Relaxed surfaces of Zr15VO32 (P1)

Miller indices refer to the conventional cell with roughly a = 5.3 Å, b = 10.4 Å, c = 10.8 Å, alpha = 99.6°, beta = 90.1°, gamma = 90.2°. A slab's termination, or an adsorbate's site, needn't be the most stable one. Unless it was free, the lattice is the bulk crystal's, which may come from another functional.

A (1-22) slab with O2H added as an adsorbate (1 H, 98 O, 3 V and 45 Zr atoms, net moment 2 μB), relaxed in r2SCAN+U with the first 48 atoms held:
147
Lattice="13.6443 0 0 -6.3585 13.0457 0 0 0 23.8144" pbc="T T F"
O 3.986 5.897 6.243
O 10.773 5.838 6.294
O 0.848 12.292 6.305
O -6.046 12.427 6.284
O 5.445 1.707 6.749
O 12.267 1.816 6.729
O 0.143 5.052 6.711
O 2.244 8.299 6.733
O -3.064 11.537 6.695
O 6.959 5.015 6.75
O 9.032 8.244 6.79
O 3.688 11.76 6.884
Zr 2.221 6.04 7.125
Zr -1.01 12.515 7.133
O 9.076 3.822 7.221
Zr 9.034 5.997 7.178
Zr 5.822 12.622 7.193
O 1.689 1.553 7.335
O 2.326 3.939 7.277
O -1.513 8.062 7.306
O 5.306 8.107 7.341
O -0.9 10.449 7.28
O 5.9 10.509 7.269
O 8.53 1.343 7.446
Zr 0.285 3.131 7.447
Zr -2.927 9.621 7.437
Zr 3.875 9.772 7.417
Zr 7.092 3.076 7.452
Zr 3.639 2.397 7.67
Zr 10.521 2.455 7.736
Zr -1.435 6.035 7.701
Zr 5.368 6.053 7.67
Zr 0.478 8.943 7.656
Zr 7.248 8.946 7.698
Zr -4.659 12.539 7.684
V 1.986 12.607 7.669
O 5.134 3.807 8.214
O 1.911 10.379 8.205
O -1.698 3.856 8.263
O -4.902 10.351 8.253
O 3.79 0.432 8.36
O 0.631 7.004 8.366
O 7.405 6.981 8.401
O 10.85 0.634 8.519
O 3.446 6.225 8.705
O 0.263 12.728 8.658
O 7.1 12.779 8.739
O 10.245 6.21 8.757
O 7.344 3.249 9.429
O 0.505 3.333 9.43
O -2.698 9.774 9.419
O 4.153 9.882 9.402
O 3.33 2.65 9.755
O 0.19 9.221 9.759
O 6.975 9.173 9.799
O 10.134 2.823 9.893
O -1.145 5.838 9.912
O 2.468 12.371 9.89
O 5.641 5.761 9.959
O -4.367 12.284 9.982
Zr 5.339 3.576 10.284
Zr 2.209 10.178 10.27
Zr -1.483 3.655 10.383
Zr -4.614 10.089 10.359
Zr 3.52 0.588 10.54
Zr 10.328 0.727 10.54
O 5.494 1.57 10.511
Zr 0.387 7.17 10.545
O 2.365 8.128 10.501
O 12.366 1.641 10.642
Zr 7.167 7.122 10.558
O 9.096 8.028 10.592
Zr 6.912 0.086 10.727
Zr 3.65 6.551 10.711
O -1.454 12.123 10.693
Zr 0.018 0.059 10.782
O 8.533 5.35 10.779
O 1.707 5.605 10.769
Zr -3.049 6.6 10.831
O 5.342 12.152 10.794
Zr 1.82 3.553 11.019
V 8.448 3.613 10.993
Zr -1.314 10.135 10.959
Zr 5.474 10.157 10.995
O 8.391 1.466 11.308
O -1.54 7.933 11.334
O 5.232 7.889 11.318
O 1.582 1.384 11.364
O 3.847 4.479 11.521
O 0.749 11.095 11.495
O 7.508 10.997 11.567
O 10.911 4.715 11.66
O 6.712 3.791 11.841
O -0.081 3.895 11.936
O -3.263 10.377 11.916
O 3.539 10.387 11.912
O 3.749 0.812 12.587
O 10.62 0.966 12.58
O 7.35 7.313 12.645
O 0.634 7.535 12.581
O 6.648 0.262 12.875
O 8.942 3.381 12.949
O 3.442 6.735 12.866
O 13.495 0.138 12.962
O -3.331 6.888 12.969
O -0.98 9.92 12.987
O 2.095 3.275 13.121
O 5.738 9.787 13.086
Zr 5.314 7.628 13.477
Zr 8.712 1.24 13.601
Zr 3.554 4.732 13.614
Zr -1.297 7.748 13.65
Zr 0.474 11.327 13.589
Zr 1.839 1.094 13.675
Zr 10.372 4.929 13.659
Zr 7.233 11.214 13.655
Zr 6.943 4.076 13.835
Zr 0.091 4.081 13.916
Zr -2.882 10.631 13.93
Zr 3.776 10.609 13.898
O 2.405 12.209 13.937
O 4.879 3.206 13.958
O 5.458 5.634 14.021
O -1.234 5.687 14.017
O 8.543 9.386 13.974
Zr 5.015 1.154 14.123
Zr 11.831 1.22 14.147
O 11.718 3.305 14.055
O 1.759 9.818 14.097
O -4.521 11.998 14.149
Zr 1.82 7.69 14.181
O 8.378 5.486 14.263
V 8.228 7.647 14.259
O 1.819 5.447 14.523
O 5.464 11.905 14.523
O -1.291 11.985 14.533
O 0.239 2.108 14.609
O 7.113 2.181 14.599
O 3.893 8.63 14.596
O -2.476 8.968 14.789
O 3.256 1.234 15.049
O 10.087 1.339 15.047
O 0.121 7.801 15.096
O 6.78 7.809 15.055
O 10.309 6.342 15.741
O 9.294 7.333 15.729
H -2.574 6.881 16.022

A (1-22) slab (96 O, 3 V and 45 Zr atoms, net moment 3 μB), relaxed in r2SCAN+U with the first 48 atoms held:
144
Lattice="13.6443 0 0 -6.3585 13.0457 0 0 0 23.8144" pbc="T T F"
O 3.986 5.897 6.243
O 10.773 5.838 6.294
O 0.848 12.292 6.305
O -6.046 12.427 6.284
O 5.445 1.707 6.749
O 12.267 1.816 6.729
O 0.143 5.052 6.711
O 2.244 8.299 6.733
O -3.064 11.537 6.695
O 6.959 5.015 6.75
O 9.032 8.244 6.79
O 3.688 11.76 6.884
Zr 2.221 6.04 7.125
Zr -1.01 12.515 7.133
O 9.076 3.822 7.221
Zr 9.034 5.997 7.178
Zr 5.822 12.622 7.193
O 1.689 1.553 7.335
O 2.326 3.939 7.277
O -1.513 8.062 7.306
O 5.306 8.107 7.341
O -0.9 10.449 7.28
O 5.9 10.509 7.269
O 8.53 1.343 7.446
Zr 0.285 3.131 7.447
Zr -2.927 9.621 7.437
Zr 3.875 9.772 7.417
Zr 7.092 3.076 7.452
Zr 3.639 2.397 7.67
Zr 10.521 2.455 7.736
Zr -1.435 6.035 7.701
Zr 5.368 6.053 7.67
Zr 0.478 8.943 7.656
Zr 7.248 8.946 7.698
Zr -4.659 12.539 7.684
V 1.986 12.607 7.669
O 5.134 3.807 8.214
O 1.911 10.379 8.205
O -1.698 3.856 8.263
O -4.902 10.351 8.253
O 3.79 0.432 8.36
O 0.631 7.004 8.366
O 7.405 6.981 8.401
O 10.85 0.634 8.519
O 3.446 6.225 8.705
O 0.263 12.728 8.658
O 7.1 12.779 8.739
O 10.245 6.21 8.757
O 7.333 3.245 9.423
O 0.51 3.335 9.433
O -2.685 9.789 9.423
O 4.146 9.859 9.406
O 3.342 2.659 9.761
O 0.168 9.195 9.774
O 6.976 9.185 9.794
O 10.121 2.816 9.883
O -1.153 5.85 9.905
O 2.454 12.337 9.905
O 5.633 5.77 9.961
O -4.358 12.305 9.963
Zr 5.351 3.575 10.295
Zr -4.629 10.108 10.333
Zr 2.204 10.162 10.282
Zr -1.476 3.649 10.379
Zr 3.534 0.593 10.543
Zr 10.311 0.719 10.533
O 5.508 1.558 10.498
Zr 7.164 7.134 10.55
O 2.356 8.123 10.542
O 12.346 1.651 10.645
Zr 0.379 7.152 10.556
O 9.127 8.054 10.563
Zr 6.895 0.05 10.732
O 8.535 5.352 10.746
Zr 3.674 6.561 10.738
O -1.455 12.104 10.712
Zr 0.024 0.088 10.764
O 1.724 5.611 10.766
Zr -3.085 6.569 10.805
O 5.331 12.161 10.771
Zr 1.838 3.57 11.023
V 8.431 3.613 10.968
Zr -1.324 10.107 11.005
Zr 5.474 10.172 10.991
O 8.371 1.425 11.29
O 1.601 1.402 11.365
O -1.596 7.896 11.412
O 5.253 7.894 11.36
O 3.869 4.488 11.543
O 0.711 11.026 11.537
O 7.499 11.066 11.508
O 10.916 4.704 11.635
O 6.72 3.801 11.855
O -0.071 3.917 11.942
O -3.262 10.438 11.885
O 3.543 10.397 11.913
O 7.445 7.414 12.546
O 3.787 0.899 12.58
O 10.596 0.905 12.578
O 0.604 7.448 12.603
O 6.651 0.204 12.88
O 13.469 0.219 12.931
O 8.938 3.327 12.856
O 3.515 6.745 12.909
O 10.099 6.771 13.006
O 2.112 3.334 13.126
O 5.772 9.841 13.08
O -1.069 9.867 13.095
Zr 5.516 7.641 13.529
Zr 8.695 1.161 13.578
Zr 3.609 4.756 13.636
Zr 10.345 4.751 13.648
Zr 0.438 11.291 13.628
Zr 7.225 11.317 13.606
Zr 1.87 1.166 13.679
Zr -1.338 7.683 13.71
O 8.577 9.752 13.768
Zr 7.026 4.042 13.899
Zr 0.104 4.085 13.922
Zr -3.034 10.615 13.88
Zr 3.797 10.582 13.901
O 11.743 3.252 14.011
O 5.59 5.665 14.018
V 8.67 7.901 13.964
O 2.373 12.162 14.001
Zr 5.029 1.157 14.14
Zr 11.812 1.18 14.146
O 4.912 3.25 14.053
O -1.32 5.665 14.078
O 1.782 9.762 14.068
O -4.49 12.143 14.1
Zr 1.831 7.67 14.162
O 1.839 5.474 14.544
O -1.33 11.983 14.537
O 5.444 11.953 14.531
O 0.266 2.15 14.628
O 7.111 2.119 14.574
O 4.009 8.634 14.605
O -2.967 8.717 14.589
O 8.609 5.054 14.659
O 10.06 1.344 15.024
O 7.34 7.769 14.969
O 3.278 1.292 15.06
O 0.084 7.855 15.076

A (1-22) slab with H added as an adsorbate (1 H, 96 O, 3 V and 45 Zr atoms, net moment 4 μB), relaxed in r2SCAN+U with the first 48 atoms held:
145
Lattice="13.6443 0 0 -6.3585 13.0457 0 0 0 23.8144" pbc="T T F"
O 0.066 7.87 6.243
O 3.256 1.308 6.264
O 10.038 1.355 6.303
O 7.324 7.747 6.322
O 7.1 2.133 6.749
O 0.259 2.166 6.696
O 8.59 5.066 6.675
O 3.986 8.638 6.713
O -2.938 8.742 6.7
O 1.833 5.477 6.766
O 5.413 11.936 6.777
O -1.342 11.977 6.765
Zr 1.815 7.678 7.134
Zr 5.013 1.17 7.16
Zr 11.789 1.184 7.164
O -4.493 12.15 7.237
O 4.901 3.258 7.293
O 11.733 3.26 7.321
O -1.318 5.671 7.254
O 5.581 5.668 7.331
V 8.649 7.9 7.32
O 1.769 9.767 7.285
O 2.365 12.165 7.34
Zr 7.02 4.044 7.444
Zr 0.088 4.084 7.416
Zr -3.038 10.618 7.423
Zr 3.781 10.583 7.439
O 8.561 9.758 7.468
Zr -1.362 7.69 7.623
Zr 1.84 1.165 7.657
Zr 3.592 4.767 7.686
Zr 10.334 4.769 7.676
Zr 0.422 11.312 7.694
Zr 7.206 11.31 7.688
Zr 8.67 1.165 7.766
Zr 5.479 7.644 7.806
O 2.105 3.357 8.216
O 5.748 9.843 8.25
O 10.102 6.795 8.286
O -1.052 9.89 8.255
O 6.618 0.208 8.425
O 13.441 0.206 8.365
O 3.492 6.746 8.411
O 8.937 3.343 8.477
O 3.772 0.909 8.724
O 10.592 0.899 8.735
O 0.589 7.447 8.699
O 7.426 7.45 8.751
O -0.094 3.905 9.406
O -3.276 10.438 9.435
O 3.54 10.397 9.436
O 6.705 3.922 9.472
O 10.826 4.642 9.732
O 3.854 4.509 9.798
O 0.703 11.045 9.799
O 7.51 11.061 9.795
O 1.586 1.402 9.938
O -1.608 7.911 9.927
O 8.39 1.389 10.019
O 5.228 7.902 9.96
Zr 1.836 3.594 10.306
Zr -1.337 10.113 10.319
Zr 5.496 10.134 10.331
V 8.564 3.554 10.373
Zr 0.004 0.086 10.539
Zr -3.154 6.547 10.531
Zr 6.892 0.059 10.593
O 1.694 5.619 10.557
O 8.547 5.557 10.617
Zr 3.668 6.576 10.58
O -1.47 12.122 10.604
O 5.341 12.138 10.558
Zr 3.553 0.637 10.724
O 12.348 1.636 10.689
Zr 10.307 0.684 10.77
O 5.503 1.583 10.803
Zr 7.229 7.067 10.76
Zr 0.346 7.155 10.757
O 2.33 8.132 10.798
O 9.148 8.121 10.774
Zr 5.419 3.629 11.004
Zr -1.48 3.652 10.984
Zr -4.633 10.121 11.001
Zr 2.202 10.179 11.035
O -1.179 5.824 11.409
O 5.61 5.801 11.409
O -4.359 12.344 11.365
O 2.446 12.327 11.417
O 10.167 2.763 11.511
O 3.33 2.667 11.569
O 0.16 9.224 11.57
O 6.987 9.228 11.568
O 0.518 3.315 11.926
O 7.336 3.287 11.933
O 4.152 9.85 11.945
O -2.677 9.841 11.952
O 3.426 6.227 12.612
O 10.266 6.256 12.59
O 0.244 12.758 12.648
O 7.123 12.779 12.61
O 10.825 0.556 12.779
O 3.753 0.423 12.927
O 0.589 6.999 12.95
O 7.395 7.001 12.96
O -1.679 3.843 13.122
O 5.139 3.818 13.149
O -4.895 10.423 13.114
O 1.917 10.443 13.146
Zr -4.554 12.568 13.513
Zr 3.638 2.446 13.636
Zr 10.455 2.415 13.589
Zr 0.458 8.965 13.65
Zr 7.25 8.975 13.636
Zr -1.466 6.037 13.657
Zr 5.372 6.038 13.674
V 1.975 12.462 13.74
O 8.556 1.398 13.911
Zr 0.276 3.135 13.899
Zr 7.143 3.059 13.875
Zr -2.921 9.62 13.926
Zr 3.9 9.726 13.909
O -1.498 8.09 14.046
O 5.31 8.118 14.022
O 1.689 1.515 14.076
O 2.315 3.928 14.08
O 9.109 3.876 14.084
Zr 9.022 6.009 14.135
O 5.927 10.54 14.129
Zr -1.061 12.568 14.118
Zr 5.73 12.64 14.058
Zr 2.217 6.052 14.179
O -0.864 10.487 14.163
O 3.715 11.77 14.431
O 2.244 8.308 14.547
O 9.06 8.296 14.53
O 5.393 1.64 14.581
O 12.241 1.708 14.605
O 6.974 5.03 14.596
O 0.145 5.053 14.628
O -3.053 11.603 14.612
O 0.92 12.354 15.029
O 3.968 5.911 15.088
O 10.763 5.88 15.06
O -6.02 12.43 15.171
H 0.543 0.067 15.815

A (1-22) slab with H added as an adsorbate (1 H, 96 O, 3 V and 45 Zr atoms, net moment 4 μB), relaxed in r2SCAN+U with the first 48 atoms held:
145
Lattice="13.6443 0 0 -6.3585 13.0457 0 0 0 23.8144" pbc="T T F"
O 3.986 5.897 6.243
O 10.773 5.838 6.294
O 0.848 12.292 6.305
O -6.046 12.427 6.284
O 5.445 1.707 6.749
O 12.267 1.816 6.729
O 0.143 5.052 6.711
O 2.244 8.299 6.733
O -3.064 11.537 6.695
O 6.959 5.015 6.75
O 9.032 8.244 6.79
O 3.688 11.76 6.884
Zr 2.221 6.04 7.125
Zr -1.01 12.515 7.133
O 9.076 3.822 7.221
Zr 9.034 5.997 7.178
Zr 5.822 12.622 7.193
O 1.689 1.553 7.335
O 2.326 3.939 7.277
O -1.513 8.062 7.306
O 5.306 8.107 7.341
O -0.9 10.449 7.28
O 5.9 10.509 7.269
O 8.53 1.343 7.446
Zr 0.285 3.131 7.447
Zr -2.927 9.621 7.437
Zr 3.875 9.772 7.417
Zr 7.092 3.076 7.452
Zr 3.639 2.397 7.67
Zr 10.521 2.455 7.736
Zr -1.435 6.035 7.701
Zr 5.368 6.053 7.67
Zr 0.478 8.943 7.656
Zr 7.248 8.946 7.698
Zr -4.659 12.539 7.684
V 1.986 12.607 7.669
O 5.134 3.807 8.214
O 1.911 10.379 8.205
O -1.698 3.856 8.263
O -4.902 10.351 8.253
O 3.79 0.432 8.36
O 0.631 7.004 8.366
O 7.405 6.981 8.401
O 10.85 0.634 8.519
O 3.446 6.225 8.705
O 0.263 12.728 8.658
O 7.1 12.779 8.739
O 10.245 6.21 8.757
O 0.502 3.316 9.439
O 7.357 3.292 9.42
O -2.681 9.827 9.42
O 4.144 9.86 9.415
O 3.345 2.659 9.771
O 10.165 2.758 9.84
O 0.158 9.196 9.774
O 6.977 9.216 9.79
O -1.18 5.82 9.947
O 2.457 12.335 9.887
O 5.61 5.796 9.954
O -4.359 12.324 9.96
Zr 5.426 3.607 10.314
Zr -4.638 10.123 10.327
Zr 2.202 10.151 10.281
Zr -1.491 3.637 10.37
Zr 3.544 0.611 10.541
Zr 10.339 0.681 10.528
O 5.529 1.567 10.504
O 2.342 8.123 10.544
Zr 0.351 7.146 10.552
Zr 7.214 7.084 10.563
O 9.152 8.109 10.554
Zr 6.883 0.038 10.699
O 12.353 1.636 10.678
Zr 3.674 6.565 10.74
O -1.45 12.112 10.727
Zr 0.037 0.079 10.75
O 1.708 5.607 10.768
O 8.516 5.562 10.775
Zr -3.184 6.537 10.799
O 5.345 12.149 10.783
Zr 1.844 3.576 11.011
V 8.591 3.557 11
Zr -1.338 10.093 11.007
Zr 5.485 10.14 10.997
O 8.404 1.378 11.315
O 1.606 1.395 11.381
O -1.622 7.905 11.408
O 5.225 7.909 11.395
O 3.869 4.501 11.548
O 0.709 11.03 11.54
O 7.51 11.076 11.539
O 10.738 4.581 11.605
O -0.104 3.909 11.949
O 6.723 3.894 11.894
O -3.274 10.447 11.902
O 3.528 10.418 11.922
O 3.804 0.927 12.586
O 10.575 0.912 12.632
O 0.582 7.449 12.591
O 7.425 7.55 12.576
O 6.675 0.218 12.87
O 13.449 0.239 12.935
O 3.484 6.755 12.925
O 8.912 3.246 12.989
O 10.118 6.771 13.024
O 2.101 3.345 13.119
O -1.078 9.874 13.107
O 5.747 9.891 13.109
Zr 8.568 1.164 13.468
Zr 5.505 7.661 13.538
Zr 3.596 4.772 13.629
Zr 0.431 11.29 13.625
Zr 7.224 11.32 13.622
Zr 1.887 1.184 13.662
Zr 10.301 4.743 13.654
Zr -1.387 7.676 13.667
Zr 0.089 4.1 13.914
Zr 6.991 4.059 13.89
O 8.565 9.787 13.867
Zr -3.042 10.623 13.885
Zr 3.775 10.591 13.9
O -1.342 5.641 14.033
O 5.569 5.691 14.03
V 8.647 7.912 14.005
Zr 11.909 1.167 14.078
O 11.687 3.217 14.071
O 4.905 3.271 14.085
O 1.768 9.773 14.06
O -4.488 12.174 14.07
O 2.358 12.198 14.09
Zr 5.022 1.173 14.161
Zr 1.788 7.666 14.155
O 1.797 5.468 14.535
O -1.321 12.005 14.537
O 0.249 2.145 14.603
O 7.082 2.085 14.594
O 8.573 5.126 14.627
O -2.975 8.724 14.59
O 3.998 8.667 14.615
O 5.454 12.026 14.573
O 7.331 7.773 15.017
O 3.272 1.313 15.069
O 0.044 7.841 15.056
O 10.047 1.335 15.174
H 9.804 0.715 15.864

A (1-22) slab with H added as an adsorbate (1 H, 96 O, 3 V and 45 Zr atoms, net moment 4 μB), relaxed in r2SCAN+U with the first 48 atoms held:
145
Lattice="13.6443 0 0 -6.3585 13.0457 0 0 0 23.8144" pbc="T T F"
O 3.986 5.897 6.243
O 10.773 5.838 6.294
O 0.848 12.292 6.305
O -6.046 12.427 6.284
O 5.445 1.707 6.749
O 12.267 1.816 6.729
O 0.143 5.052 6.711
O 2.244 8.299 6.733
O -3.064 11.537 6.695
O 6.959 5.015 6.75
O 9.032 8.244 6.79
O 3.688 11.76 6.884
Zr 2.221 6.04 7.125
Zr -1.01 12.515 7.133
O 9.076 3.822 7.221
Zr 9.034 5.997 7.178
Zr 5.822 12.622 7.193
O 1.689 1.553 7.335
O 2.326 3.939 7.277
O -1.513 8.062 7.306
O 5.306 8.107 7.341
O -0.9 10.449 7.28
O 5.9 10.509 7.269
O 8.53 1.343 7.446
Zr 0.285 3.131 7.447
Zr -2.927 9.621 7.437
Zr 3.875 9.772 7.417
Zr 7.092 3.076 7.452
Zr 3.639 2.397 7.67
Zr 10.521 2.455 7.736
Zr -1.435 6.035 7.701
Zr 5.368 6.053 7.67
Zr 0.478 8.943 7.656
Zr 7.248 8.946 7.698
Zr -4.659 12.539 7.684
V 1.986 12.607 7.669
O 5.134 3.807 8.214
O 1.911 10.379 8.205
O -1.698 3.856 8.263
O -4.902 10.351 8.253
O 3.79 0.432 8.36
O 0.631 7.004 8.366
O 7.405 6.981 8.401
O 10.85 0.634 8.519
O 3.446 6.225 8.705
O 0.263 12.728 8.658
O 7.1 12.779 8.739
O 10.245 6.21 8.757
O 0.504 3.334 9.438
O 7.353 3.286 9.422
O -2.684 9.803 9.417
O 4.14 9.855 9.413
O 3.34 2.658 9.77
O 0.166 9.198 9.772
O 6.973 9.196 9.787
O 10.174 2.778 9.856
O -1.174 5.827 9.932
O 5.612 5.779 9.935
O 2.464 12.344 9.896
O -4.364 12.312 9.981
Zr 5.411 3.595 10.304
Zr -4.631 10.114 10.34
Zr 2.203 10.164 10.278
Zr -1.479 3.632 10.368
Zr 3.535 0.606 10.544
Zr 10.337 0.69 10.537
O 5.52 1.574 10.522
Zr 7.207 7.058 10.536
Zr 0.359 7.154 10.561
O 2.335 8.12 10.552
O 9.134 8.098 10.577
Zr 6.913 0.073 10.735
O 12.372 1.633 10.657
Zr 3.661 6.554 10.711
O -1.448 12.124 10.711
Zr 0.026 0.059 10.786
O 1.698 5.609 10.78
O 8.54 5.559 10.782
Zr -3.175 6.554 10.769
O 5.344 12.131 10.79
V 8.58 3.541 11.017
Zr 1.835 3.562 11.022
Zr -1.33 10.13 10.981
Zr 5.483 10.125 10.999
O 8.421 1.414 11.331
O 1.588 1.402 11.381
O -1.593 7.894 11.393
O 5.207 7.883 11.359
O 3.857 4.5 11.54
O 0.724 11.055 11.52
O 10.781 4.633 11.624
O 7.511 11.018 11.555
O -0.106 3.914 11.948
O 6.717 3.906 11.883
O -3.258 10.415 11.904
O 3.527 10.378 11.934
O 3.767 0.872 12.588
O 10.62 0.936 12.593
O 7.351 7.401 12.587
O 0.593 7.476 12.647
O 6.651 0.228 12.885
O 3.455 6.753 12.899
O 13.498 0.152 12.965
O 8.925 3.322 13.042
O 10.217 6.888 13.044
O -1.034 9.869 13.046
O 2.083 3.328 13.136
O 5.754 9.801 13.099
Zr 5.422 7.639 13.504
Zr 8.695 1.196 13.614
Zr 3.581 4.739 13.625
Zr 10.347 4.811 13.619
Zr -1.449 7.699 13.586
Zr 7.272 11.215 13.64
Zr 0.433 11.3 13.606
Zr 1.853 1.123 13.677
Zr 6.97 4.078 13.85
Zr 0.076 4.079 13.92
O 8.631 9.587 13.886
Zr -3.009 10.577 13.916
Zr 3.787 10.611 13.908
O 4.896 3.239 14.005
O -1.311 5.692 14.049
O 5.501 5.663 14.046
O 2.378 12.157 13.974
Zr 5.024 1.151 14.139
O 11.714 3.281 14.067
V 8.423 7.645 14.056
Zr 1.919 7.667 14.108
O -4.488 12.084 14.142
Zr 11.824 1.164 14.155
O 1.712 9.754 14.166
O 8.515 5.461 14.416
O 1.828 5.509 14.548
O 5.45 11.907 14.529
O -1.311 11.976 14.541
O 0.241 2.132 14.611
O 7.086 2.148 14.597
O 3.916 8.623 14.591
O -2.619 8.832 14.785
O 7.068 7.773 15.026
O 3.267 1.278 15.058
O 10.081 1.295 15.058
O 0.08 7.783 15.213
H -0.108 8.457 15.872

A (1-22) slab with H added as an adsorbate (1 H, 96 O, 3 V and 45 Zr atoms, net moment 4 μB), relaxed in r2SCAN+U with the first 48 atoms held:
145
Lattice="13.6443 0 0 -6.3585 13.0457 0 0 0 23.8144" pbc="T T F"
O 3.986 5.897 6.243
O 10.773 5.838 6.294
O 0.848 12.292 6.305
O -6.046 12.427 6.284
O 5.445 1.707 6.749
O 12.267 1.816 6.729
O 0.143 5.052 6.711
O 2.244 8.299 6.733
O -3.064 11.537 6.695
O 6.959 5.015 6.75
O 9.032 8.244 6.79
O 3.688 11.76 6.884
Zr 2.221 6.04 7.125
Zr -1.01 12.515 7.133
O 9.076 3.822 7.221
Zr 9.034 5.997 7.178
Zr 5.822 12.622 7.193
O 1.689 1.553 7.335
O 2.326 3.939 7.277
O -1.513 8.062 7.306
O 5.306 8.107 7.341
O -0.9 10.449 7.28
O 5.9 10.509 7.269
O 8.53 1.343 7.446
Zr 0.285 3.131 7.447
Zr -2.927 9.621 7.437
Zr 3.875 9.772 7.417
Zr 7.092 3.076 7.452
Zr 3.639 2.397 7.67
Zr 10.521 2.455 7.736
Zr -1.435 6.035 7.701
Zr 5.368 6.053 7.67
Zr 0.478 8.943 7.656
Zr 7.248 8.946 7.698
Zr -4.659 12.539 7.684
V 1.986 12.607 7.669
O 5.134 3.807 8.214
O 1.911 10.379 8.205
O -1.698 3.856 8.263
O -4.902 10.351 8.253
O 3.79 0.432 8.36
O 0.631 7.004 8.366
O 7.405 6.981 8.401
O 10.85 0.634 8.519
O 3.446 6.225 8.705
O 0.263 12.728 8.658
O 7.1 12.779 8.739
O 10.245 6.21 8.757
O 0.51 3.329 9.437
O 7.347 3.276 9.421
O -2.682 9.827 9.422
O 4.145 9.854 9.412
O 3.343 2.652 9.774
O 10.165 2.767 9.845
O 0.157 9.201 9.776
O 6.981 9.209 9.79
O -1.176 5.826 9.944
O 2.461 12.328 9.885
O 5.611 5.788 9.953
O -4.362 12.328 9.966
Zr 5.419 3.604 10.313
Zr -4.641 10.119 10.326
Zr 2.206 10.153 10.282
Zr -1.487 3.638 10.371
Zr 3.553 0.602 10.543
Zr 10.331 0.687 10.53
O 5.523 1.565 10.534
O 2.342 8.12 10.534
O 12.362 1.636 10.649
Zr 7.223 7.068 10.563
Zr 0.349 7.155 10.553
O 9.154 8.109 10.57
Zr 6.908 0.047 10.711
Zr 0.011 0.065 10.741
Zr 3.675 6.567 10.737
O -1.449 12.114 10.725
O 1.705 5.612 10.773
O 8.528 5.551 10.775
Zr -3.176 6.535 10.802
O 5.345 12.14 10.781
V 8.575 3.533 10.998
Zr 1.844 3.591 11.005
Zr -1.338 10.101 11.005
Zr 5.487 10.127 10.997
O 8.413 1.376 11.316
O 1.59 1.396 11.383
O -1.619 7.912 11.416
O 5.227 7.897 11.391
O 3.858 4.496 11.547
O 0.715 11.034 11.545
O 7.507 11.065 11.539
O 10.778 4.599 11.619
O 6.707 3.896 11.895
O 3.537 10.39 11.919
O -3.279 10.463 11.903
O -0.091 3.902 11.95
O 3.76 0.909 12.617
O 10.622 0.918 12.597
O 0.592 7.471 12.59
O 7.418 7.523 12.58
O 6.632 0.214 12.877
O 13.5 0.238 12.937
O 3.49 6.746 12.921
O 8.918 3.272 12.969
O 10.112 6.774 13.032
O 2.102 3.308 13.127
O -1.086 9.899 13.114
O 5.761 9.861 13.104
Zr 1.747 1.172 13.544
Zr 5.499 7.643 13.532
Zr 8.702 1.174 13.583
Zr 3.592 4.756 13.628
Zr 0.44 11.284 13.63
Zr 7.22 11.316 13.622
Zr 10.307 4.748 13.656
Zr -1.374 7.685 13.673
Zr 0.083 4.103 13.92
Zr 7 4.054 13.888
O 8.573 9.794 13.858
Zr -3.049 10.627 13.881
Zr 3.79 10.584 13.899
O -1.327 5.665 14.025
O 5.553 5.658 14.045
V 8.649 7.91 14
O 2.364 12.161 13.987
Zr 5.129 1.147 14.069
O 4.85 3.206 14.075
O 11.73 3.267 14.092
O 1.764 9.767 14.082
Zr 11.796 1.185 14.177
Zr 1.802 7.67 14.157
O -4.483 12.205 14.16
O 1.804 5.459 14.528
O 5.457 11.976 14.546
O 0.271 2.14 14.629
O 7.067 2.092 14.572
O 8.565 5.118 14.632
O 3.993 8.647 14.611
O -2.968 8.736 14.592
O -1.325 12.045 14.574
O 7.337 7.773 15.015
O 10.05 1.327 15.054
O 0.057 7.842 15.061
O 3.266 1.284 15.192
H 3.073 0.556 15.791
